Relaxed crystal structures

CsNa5P2 (Immm), relaxed in LAK:
{"group": "Immm", "cell": {"a": 4.895, "b": 8.577, "c": 11.679}, "sites": [["Cs", "2a", 0, 0, 0], ["Na", "2d", 0.5, 0, 0.5], ["Na", "8l", 0, 0.1763, 0.2988], ["P", "4j", 0.5, 0, 0.2661]]}

Na3P (P63/mmc), relaxed in LAK:
{"group": "P6_3/mmc", "cell": {"a": 4.881, "c": 8.695}, "sites": [["P", "2c", "1/3", "2/3", 0.25], ["Na", "2b", 0, 0, 0.25], ["Na", "4f", "1/3", "2/3", 0.5818]]}

Li3P (P63/mmc), relaxed in LAK:
{"group": "P6_3/mmc", "cell": {"a": 4.226, "c": 7.532}, "sites": [["P", "2c", "1/3", "2/3", 0.25], ["Li", "2b", 0, 0, 0.25], ["Li", "4f", "1/3", "2/3", 0.5847]]}

KLi2P (Pmmn), relaxed in LAK:
{"group": "Pmmn", "origin": 2, "cell": {"a": 4.301, "b": 6.52, "c": 6.092}, "sites": [["P", "2a", 0.25, 0.25, 0.1562], ["K", "2b", 0.25, 0.75, 0.4029], ["Li", "4e", 0.25, 0.5572, 0.9071]]}

RbLi2P (Pmmn), relaxed in LAK:
{"group": "Pmmn", "origin": 2, "cell": {"a": 4.329, "b": 6.738, "c": 6.317}, "sites": [["P", "2a", 0.25, 0.25, 0.1366], ["Rb", "2b", 0.25, 0.75, 0.4044], ["Li", "4e", 0.25, 0.5615, 0.9162]]}
